Relaxed structures: Im-3m Fe(110) on Fm-3m K2Te(110)

8 cells of Fe(110) on 1 of K2Te(110), with [001] along [1-10]; the film is strained by +0.7% and +0.7% in the plane and −0.8% along its normal. The learned potential PET-MAD placed the film on the substrate, for up to three pairs of terminations. DFT then relaxed up to 6 Å on each side of the interface, with the rest of the substrate held and the rest of the film rigid, and the same atoms of each slab alone.

The interface (Fe48K14Te7), relaxed in r2SCAN+rVV10:
69
Lattice="5.7496 0 0 0 8.1311 0 0 0 43.2" pbc="T T F"
K 2.869 1.867 6.611
K 2.871 6.262 6.607
Te 5.744 8.13 6.677
Te 2.869 4.066 9.348
K 5.747 2.044 9.443
K 5.747 6.087 9.445
Te 0 0 12.271
K 2.875 2.033 12.271
K 2.875 6.098 12.271
K 0 2.033 15.145
Te 2.875 4.066 15.145
K 0 6.098 15.145
Te 0 0 18.02
K 2.875 2.033 18.02
K 2.875 6.098 18.02
Te 2.88 4.088 20.797
K 0.005 2.07 20.959
K 0.005 6.104 20.973
K 2.885 2.148 23.666
K 2.884 6.072 23.672
Te 0.01 0.069 24.134
Fe 1.542 0.119 26.409
Fe 4.229 0.119 26.409
Fe 0.011 2.147 26.418
Fe 0.01 6.221 26.414
Fe 1.41 4.185 26.516
Fe 4.361 4.184 26.515
Fe 2.885 2.201 26.642
Fe 2.885 6.169 26.648
Fe 0.011 0.124 28.43
Fe 2.886 0.124 28.482
Fe 1.42 2.15 28.508
Fe 4.351 2.15 28.508
Fe 0.011 4.19 28.503
Fe 2.886 4.189 28.512
Fe 1.419 6.229 28.509
Fe 4.352 6.229 28.51
Fe 1.446 0.128 30.489
Fe 4.325 0.128 30.489
Fe 0.011 2.154 30.518
Fe 2.886 2.163 30.501
Fe 1.442 4.193 30.516
Fe 4.33 4.193 30.516
Fe 0.011 6.232 30.519
Fe 2.886 6.224 30.502
Fe 0.011 0.13 32.51
Fe 2.886 0.13 32.51
Fe 1.448 2.162 32.51
Fe 4.323 2.162 32.51
Fe 0.011 4.195 32.51
Fe 2.886 4.195 32.51
Fe 1.448 6.228 32.51
Fe 4.323 6.228 32.51
Fe 1.448 0.13 34.513
Fe 4.323 0.13 34.513
Fe 0.011 2.162 34.513
Fe 2.886 2.162 34.513
Fe 1.448 4.195 34.513
Fe 4.323 4.195 34.513
Fe 0.011 6.228 34.513
Fe 2.886 6.228 34.513
Fe 0.011 0.13 36.516
Fe 2.886 0.13 36.516
Fe 1.448 2.162 36.516
Fe 4.323 2.162 36.516
Fe 0.011 4.195 36.516
Fe 2.886 4.195 36.516
Fe 1.448 6.228 36.516
Fe 4.323 6.228 36.516

The strained slab of Im-3m Fe(110) alone (Fe48), relaxed in r2SCAN+rVV10:
48
Lattice="5.7496 0 0 0 8.1311 0 0 0 23.04" pbc="T T F"
Fe 1.451 0.166 6.52
Fe 4.326 0.166 6.52
Fe 0.014 2.199 6.52
Fe 2.889 2.199 6.52
Fe 1.451 4.232 6.52
Fe 4.326 4.232 6.52
Fe 0.014 6.265 6.52
Fe 2.889 6.265 6.52
Fe 0.014 0.166 8.507
Fe 2.888 0.166 8.507
Fe 1.451 2.199 8.507
Fe 4.326 2.199 8.507
Fe 0.014 4.232 8.507
Fe 2.888 4.232 8.507
Fe 1.451 6.265 8.507
Fe 4.326 6.265 8.507
Fe 1.451 0.167 10.517
Fe 4.326 0.167 10.517
Fe 0.014 2.199 10.517
Fe 2.888 2.199 10.517
Fe 1.451 4.232 10.517
Fe 4.326 4.232 10.517
Fe 0.014 6.265 10.517
Fe 2.888 6.265 10.517
Fe 0.014 0.166 12.522
Fe 2.888 0.166 12.522
Fe 1.451 2.199 12.522
Fe 4.326 2.199 12.522
Fe 0.014 4.232 12.522
Fe 2.888 4.232 12.522
Fe 1.451 6.265 12.522
Fe 4.326 6.265 12.522
Fe 1.451 0.166 14.525
Fe 4.326 0.166 14.525
Fe 0.014 2.199 14.525
Fe 2.888 2.199 14.525
Fe 1.451 4.232 14.525
Fe 4.326 4.232 14.525
Fe 0.014 6.265 14.525
Fe 2.888 6.265 14.525
Fe 0.014 0.166 16.528
Fe 2.888 0.166 16.528
Fe 1.451 2.199 16.528
Fe 4.326 2.199 16.528
Fe 0.014 4.232 16.528
Fe 2.888 4.232 16.528
Fe 1.451 6.265 16.528
Fe 4.326 6.265 16.528
